Relaxed surfaces of CdIn4Sb4Se (Imm2)

Miller indices refer to the conventional cell with roughly a = 4.5 Å, b = 22.5 Å, c = 6.4 Å. A slab's termination, or an adsorbate's site, needn't be the most stable one. Unless it was free, the lattice is the bulk crystal's, which may come from another functional.

A (100) slab (5 Cd, 20 In, 20 Sb and 5 Se atoms), relaxed in r2SCAN+rVV10:
50
Lattice="6.3466 0 0 0 22.5093 0 0 0 23.4215" pbc="T T F"
Sb 4.542 6.841 6.732
Sb 4.542 15.668 6.732
Sb 4.615 2.177 6.757
Sb 4.615 20.332 6.757
Se 4.885 11.255 7.142
In 5.893 4.502 7.552
In 5.893 18.007 7.552
Cd 6.111 0 7.676
In 6.04 8.953 7.699
In 6.04 13.556 7.699
In 3.391 2.154 9.279
In 3.26 6.661 9.285
In 3.26 15.848 9.285
In 3.391 20.356 9.279
Sb 1.635 4.389 9.405
Sb 1.81 9.059 9.449
Cd 3.508 11.255 9.445
Sb 1.81 13.45 9.449
Sb 1.635 18.12 9.405
Se 1.772 0 9.458
Cd 0.275 0 11.711
Sb 4.841 2.166 11.711
In 0.031 4.507 11.711
Sb 4.749 6.806 11.711
In 0.158 8.984 11.711
Se 5.017 11.255 11.711
In 0.158 13.525 11.711
Sb 4.749 15.703 11.711
In 0.031 18.002 11.711
Sb 4.841 20.343 11.711
Se 1.772 0 13.964
Sb 1.635 4.389 14.017
Sb 1.81 9.059 13.972
Cd 3.508 11.255 13.976
Sb 1.81 13.45 13.972
Sb 1.635 18.12 14.017
In 3.391 2.154 14.143
In 3.26 6.661 14.136
In 3.26 15.848 14.136
In 3.391 20.356 14.143
Cd 6.111 0 15.745
In 6.04 8.953 15.723
In 6.04 13.556 15.723
In 5.893 4.502 15.87
In 5.893 18.007 15.87
Se 4.885 11.255 16.279
Sb 4.615 2.177 16.664
Sb 4.542 6.841 16.69
Sb 4.542 15.668 16.69
Sb 4.615 20.332 16.664

A (152) slab (5 Cd, 20 In, 20 Sb and 5 Se atoms), relaxed in r2SCAN+rVV10 with the first 10 atoms held:
50
Lattice="11.0466 0 0 3.727 12.9935 0 0 0 23.5949" pbc="T T F"
Sb 10.064 2.561 11.689
In 7.283 2.671 11.721
In 3.61 5.221 11.693
Sb 6.391 5.303 11.772
In 11.057 7.84 11.827
Sb 2.778 7.864 11.85
Se 10.182 10.364 11.843
In 3.711 12.94 11.771
Sb 6.478 12.908 11.761
Cd 7.471 10.328 11.905
Sb 10.276 2.686 6.807
Sb 6.605 5.369 6.765
Sb 10.292 10.717 6.838
Sb 2.921 8.141 6.865
Se 6.458 12.96 7.353
In 7.625 2.908 7.624
In 3.965 5.642 7.613
In 11.276 8.252 7.628
Cd 0.126 0.334 7.906
In 7.729 10.714 7.856
In 10.926 3.863 9.289
In 7.281 6.447 9.303
Sb 2.699 3.886 9.38
In 3.619 9.073 9.442
Sb 6.474 1.187 9.484
In 3.688 1.267 9.468
Sb 10.09 6.561 9.496
Cd 11.056 11.504 9.463
Sb 6.42 9.085 9.648
Se 13.791 11.618 9.622
Sb 6.331 1.256 13.971
Sb 2.627 3.9 13.993
Sb 13.82 11.577 14.03
In 3.516 1.229 14.15
In 10.854 3.832 14.104
Sb 10.127 6.539 14.12
Se 6.518 9.07 14.128
In 7.341 6.498 14.183
Cd 3.791 8.997 14.217
In 11.022 11.605 14.166
In 0.128 0.388 15.831
In 7.539 2.946 15.831
In 3.939 5.547 15.786
Cd 11.439 8.19 15.9
In 7.688 10.713 15.86
Se 2.956 7.834 16.468
Sb 2.784 0.123 16.665
Sb 10.187 2.839 16.696
Sb 6.546 5.439 16.701
Sb 10.324 10.586 16.695

A (011) slab (6 Cd, 24 In, 24 Sb and 6 Se atoms), relaxed in r2SCAN+rVV10 with the first 32 atoms held:
60
Lattice="9.0415 0 0 2.2604 11.6935 0 0 0 32.7054" pbc="T T F"
In 4.521 6.052 11.8
In 9.041 6.052 11.8
Sb 2.26 10.911 12.222
Sb 6.781 10.911 12.222
Cd 4.521 1.768 13.298
Cd 9.041 1.768 13.298
Sb 2.26 6.385 13.389
Sb 6.781 6.385 13.389
In 2.26 9.026 14.258
In 6.781 9.026 14.258
Se 2.26 2.175 14.741
Se 6.781 2.175 14.741
In 2.26 4.701 15.612
In 6.781 4.701 15.612
Sb 4.521 9.572 15.788
Sb 9.041 9.572 15.788
In 2.26 0.476 16.804
In 6.781 0.476 16.804
Sb 4.521 5.103 17.157
Sb 9.041 5.103 17.157
In 4.521 7.775 17.908
In 9.041 7.775 17.908
Sb 4.521 0.94 18.331
Sb 9.041 0.94 18.331
Cd 4.521 3.491 19.407
Cd 9.041 3.491 19.407
Sb 2.26 8.108 19.498
Sb 6.781 8.108 19.498
In 2.26 10.748 20.367
In 6.781 10.748 20.367
Se 2.26 3.897 20.849
Se 6.781 3.897 20.849
Sb 1.448 4.411 6.942
Sb 7.611 4.425 6.932
Cd 9.051 0.501 8.449
Se 2.474 0.431 8.487
Se 6.581 0.472 8.469
In 2.147 6.642 8.473
In 6.916 6.661 8.459
In 2.226 3.046 9.362
In 6.828 3.082 9.356
Sb 4.529 7.775 9.468
Sb 9.054 7.973 9.648
In 4.544 10.463 10.626
In 9.02 10.622 10.662
Sb 4.527 3.39 10.92
Sb 9.047 3.34 11.045
In 2.162 6.407 21.823
In 6.914 6.402 21.816
Sb 4.482 11.254 22.007
Sb 9.059 11.184 22.073
In 2.176 2.236 22.983
In 6.864 2.2 22.956
Sb 4.544 7.179 23.211
Sb 9.052 6.203 23.669
In 6.92 10.638 24.174
Sb 9.028 3.413 24.412
Cd 4.541 4.784 24.449
Sb 4.524 2.109 24.65
In 3.96 9.812 24.711

A (010) slab (1 Cd, 4 In, 4 Sb and 1 Se atoms), relaxed in r2SCAN+rVV10:
10
Lattice="4.5207 0 0 0 6.3466 0 0 0 23.4398" pbc="T T F"
Sb 2.26 1.667 6.873
In 0 0.233 7.645
In 2.26 2.986 9.378
Sb 0 4.612 9.572
Cd 0 0.047 11.72
Se 2.26 1.564 11.72
Sb 0 4.612 13.868
In 2.26 2.986 14.062
In 0 0.233 15.795
Sb 2.26 1.667 16.567

A (010) slab (2 Cd, 8 In, 8 Sb and 2 Se atoms), relaxed in r2SCAN+rVV10 with the first 12 atoms held:
20
Lattice="4.5207 0 0 0 6.3466 0 0 0 34.7267" pbc="T T F"
Sb 2.26 1.51 11.609
In 0 6.236 11.72
In 2.26 3.063 13.915
Sb 0 4.683 14.025
In 0 0.019 16.25
Sb 2.26 1.615 16.282
Cd 2.26 3.343 18.445
Se 0 4.841 18.445
In 0 0.019 20.64
Sb 2.26 1.615 20.607
Sb 0 4.683 22.864
In 2.26 3.063 22.975
Se 2.26 1.811 7.015
Cd 0 0.58 7.625
In 2.26 3.135 9.29
Sb 0 4.76 9.32
Sb 2.26 1.469 25.272
In 0 6.147 25.309
In 2.26 3.545 27.116
Sb 0 4.965 27.903
